Relaxed structures: Sr3Lu4O9

One point defect at a time was put into Sr3Lu4O9: Lu-on-Sr antisite (site 1 of 3); Lu vacancy (site 4 of 4). The perfect cell has 32 atoms. Its lattice was held, and the atoms relaxed.

Sr3Lu4O9 (R3), relaxed in r2SCAN:
{"group": "R3", "cell": {"a": 5.861, "c": 24.701}, "sites": [["Lu", "3a", 0, 0, 0.3048], ["Lu", "3a", 0, 0, 0.4297], ["Lu", "3a", 0, 0, 0.7431], ["Lu", "3a", 0, 0, 0.8686], ["O", "9b", 0.0218, 0.6133, 0.0351], ["O", "9b", 0.082, 0.3449, 0.4776], ["O", "9b", 0.0874, 0.7491, 0.9188], ["Sr", "3a", 0, 0, 0.0001], ["Sr", "3a", 0, 0, 0.1705], ["Sr", "3a", 0, 0, 0.5682]]}

Sr3Lu4O9 (R3), relaxed in r2SCAN+D3(BJ)-ATM:
{"group": "R3", "cell": {"a": 5.849, "c": 24.659}, "sites": [["Lu", "3a", 0, 0, 0.1314], ["Lu", "3a", 0, 0, 0.2569], ["Lu", "3a", 0, 0, 0.5703], ["Lu", "3a", 0, 0, 0.6952], ["O", "9b", 0.0051, 0.5845, 0.4145], ["O", "9b", 0.0115, 0.4152, 0.8557], ["O", "9b", 0.0748, 0.7199, 0.2982], ["Sr", "3a", 0, 0, 0.4318], ["Sr", "3a", 0, 0, 0.8296], ["Sr", "3a", 0, 0, 0.9999]]}

A neutral Lu-on-Sr antisite (site 1 of 3) in Sr3Lu4O9 (R3), 32-atom cell, relaxed in r2SCAN:
32
Lattice="5.8608 0 0 2.9304 -5.0756 0 -2.9304 1.6919 -16.4676" pbc="T T T"
Lu 5.861 -3.384 -16.35
Lu 2.93 -1.692 -15.852
O 4.262 -2.825 -14.571
O 1.283 -2.278 -14.571
O 3.246 0.028 -14.571
Sr 0 0 -14.133
Lu 5.861 -3.384 -13.181
Sr 2.93 -1.692 -12.491
O 1.689 -3.72 -11.797
O 5.308 -1.753 -11.797
O 1.794 0.397 -11.797
Lu 0 0 -10.599
Lu 5.861 -3.384 -10.086
O 4.006 -3.776 -9.082
O 0.588 -1.582 -9.082
O 4.197 0.282 -9.082
Sr 2.93 -1.692 -8.214
Lu 0 0 -7.471
O 3.415 -3.406 -6.198
O 1.204 -1.254 -6.198
O 4.173 -0.415 -6.198
Sr 5.861 -3.384 -5.836
Lu 2.93 -1.692 -4.95
Sr 0 0 -4.024
O 1.789 -2.926 -3.505
O 4.57 -2.063 -3.505
O 2.432 -0.087 -3.505
Lu 5.861 -3.384 -2.423
Lu 2.93 -1.692 -1.787
O 6.868 -4.858 -0.969
O 4.081 -3.519 -0.969
O 6.633 -1.774 -0.969

A neutral Lu-on-Sr antisite (site 1 of 3) in Sr3Lu4O9 (R3), 32-atom cell, relaxed in PBEsol:
32
Lattice="5.8299 0 0 2.9149 -5.0488 0 -2.9149 1.6829 -16.3985" pbc="T T T"
Lu 5.83 -3.366 -16.279
Lu 2.915 -1.683 -15.783
O 4.229 -2.831 -14.511
O 1.263 -2.247 -14.511
O 3.252 0.029 -14.511
Sr 0 0 -14.065
Lu 5.83 -3.366 -13.123
Sr 2.915 -1.683 -12.435
O 1.683 -3.696 -11.748
O 5.274 -1.743 -11.748
O 1.788 0.39 -11.748
Lu 0 0 -10.558
Lu 5.83 -3.366 -10.039
O 3.981 -3.752 -9.041
O 0.59 -1.571 -9.041
O 4.174 0.275 -9.041
Sr 2.915 -1.683 -8.189
Lu 0 0 -7.447
O 3.408 -3.39 -6.171
O 1.19 -1.256 -6.171
O 4.147 -0.402 -6.171
Sr 5.83 -3.366 -5.822
Lu 2.915 -1.683 -4.937
Sr 0 0 -4.031
O 1.788 -2.917 -3.487
O 4.547 -2.042 -3.487
O 2.41 -0.09 -3.487
Lu 5.83 -3.366 -2.413
Lu 2.915 -1.683 -1.796
O 6.816 -4.847 -0.952
O 4.055 -3.479 -0.952
O 6.619 -1.772 -0.952

A neutral Lu-on-Sr antisite (site 1 of 3) in Sr3Lu4O9 (R3), 32-atom cell, relaxed in r2SCAN+D3(BJ)-ATM:
32
Lattice="5.8494 0 0 2.9247 -5.0658 0 -2.9247 1.6886 -16.4395" pbc="T T T"
Lu 5.849 -3.377 -16.321
Lu 2.925 -1.689 -15.827
O 4.251 -2.823 -14.545
O 1.279 -2.27 -14.545
O 3.244 0.027 -14.545
Sr 0 0 -14.103
Lu 5.849 -3.377 -13.16
Sr 2.925 -1.689 -12.466
O 1.687 -3.713 -11.778
O 5.297 -1.748 -11.778
O 1.79 0.395 -11.778
Lu 0 0 -10.58
Lu 5.849 -3.377 -10.07
O 3.998 -3.766 -9.066
O 0.589 -1.579 -9.066
O 4.187 0.279 -9.066
Sr 2.925 -1.689 -8.199
Lu 0 0 -7.458
O 3.41 -3.4 -6.188
O 1.2 -1.253 -6.188
O 4.164 -0.413 -6.188
Sr 5.849 -3.377 -5.826
Lu 2.925 -1.689 -4.942
Sr 0 0 -4.014
O 1.786 -2.922 -3.5
O 4.562 -2.058 -3.5
O 2.426 -0.086 -3.5
Lu 5.849 -3.377 -2.42
Lu 2.925 -1.689 -1.782
O 6.856 -4.848 -0.969
O 4.072 -3.514 -0.969
O 6.62 -1.77 -0.969

A neutral Lu vacancy (site 4 of 4) in Sr3Lu4O9 (R3), 32-atom cell, spin-polarized, relaxed in r2SCAN:
31
Lattice="5.8608 0 0 2.9304 -5.0756 0 -2.9304 1.6919 -16.4676" pbc="T T T"
Lu 2.93 -1.692 -15.661
Sr 0 0 -15.115
O 4.155 -2.961 -14.469
O 1.219 -2.118 -14.469
O 3.417 0.004 -14.469
Lu 5.861 -3.384 -13.231
Sr 2.93 -1.692 -12.409
O 1.639 -3.671 -11.703
O 5.29 -1.821 -11.703
O 1.862 0.416 -11.703
Lu 0 0 -10.745
Lu 5.861 -3.384 -10.099
O 3.929 -3.714 -9.152
O 0.68 -1.546 -9.152
O 4.182 0.184 -9.152
Sr 2.93 -1.692 -7.907
Lu 0 0 -7.682
O 3.641 -3.537 -6.392
O 0.977 -1.384 -6.392
O 4.173 -0.154 -6.392
Sr 5.861 -3.384 -5.396
Sr 0 0 -4.355
O 1.798 -3.212 -3.301
O 4.813 -1.913 -3.301
O 2.181 0.049 -3.301
Lu 5.861 -3.384 -2.169
Lu 2.93 -1.692 -2.222
O 4.207 -2.908 -0.689
O 1.239 -2.189 -0.689
O 3.345 0.021 -0.689
Sr 0 0 -0.198

A neutral Lu vacancy (site 4 of 4) in Sr3Lu4O9 (R3), 32-atom cell, spin-polarized, relaxed in PBEsol:
31
Lattice="5.8299 0 0 2.9149 -5.0488 0 -2.9149 1.6829 -16.3985" pbc="T T T"
Lu 2.915 -1.683 -15.595
Sr 0 0 -15.06
O 4.125 -2.96 -14.411
O 1.204 -2.092 -14.411
O 3.416 0.004 -14.411
Lu 5.83 -3.366 -13.177
Sr 2.915 -1.683 -12.344
O 1.628 -3.646 -11.665
O 5.258 -1.816 -11.665
O 1.858 0.413 -11.665
Lu 0 0 -10.689
Lu 5.83 -3.366 -10.052
O 3.895 -3.687 -9.135
O 0.689 -1.53 -9.135
O 4.16 0.168 -9.135
Sr 2.915 -1.683 -7.835
Lu 0 0 -7.634
O 3.612 -3.526 -6.346
O 0.97 -1.365 -6.346
O 4.162 -0.158 -6.346
Sr 5.83 -3.366 -5.413
Sr 0 0 -4.351
O 1.793 -3.197 -3.278
O 4.787 -1.897 -3.278
O 2.165 0.046 -3.278
Lu 5.83 -3.366 -2.167
Lu 2.915 -1.683 -2.213
O 4.18 -2.896 -0.68
O 1.232 -2.172 -0.68
O 3.333 0.019 -0.68
Sr 0 0 -0.205

A neutral Lu vacancy (site 4 of 4) in Sr3Lu4O9 (R3), 32-atom cell, spin-polarized, relaxed in r2SCAN+D3(BJ)-ATM:
31
Lattice="5.8494 0 0 2.9247 -5.0658 0 -2.9247 1.6886 -16.4395" pbc="T T T"
Lu 2.925 -1.689 -15.636
Sr 0 0 -15.088
O 4.145 -2.959 -14.444
O 1.215 -2.11 -14.444
O 3.414 0.003 -14.444
Lu 5.849 -3.377 -13.209
Sr 2.925 -1.689 -12.387
O 1.636 -3.662 -11.682
O 5.278 -1.817 -11.682
O 1.86 0.414 -11.682
Lu 0 0 -10.725
Lu 5.849 -3.377 -10.081
O 3.92 -3.705 -9.134
O 0.681 -1.543 -9.134
O 4.173 0.181 -9.134
Sr 2.925 -1.689 -7.896
Lu 0 0 -7.666
O 3.63 -3.527 -6.377
O 0.98 -1.38 -6.377
O 4.164 -0.159 -6.377
Sr 5.849 -3.377 -5.387
Sr 0 0 -4.348
O 1.794 -3.204 -3.3
O 4.803 -1.91 -3.3
O 2.178 0.048 -3.3
Lu 5.849 -3.377 -2.168
Lu 2.925 -1.689 -2.22
O 4.196 -2.903 -0.689
O 1.237 -2.183 -0.689
O 3.34 0.02 -0.689
Sr 0 0 -0.199
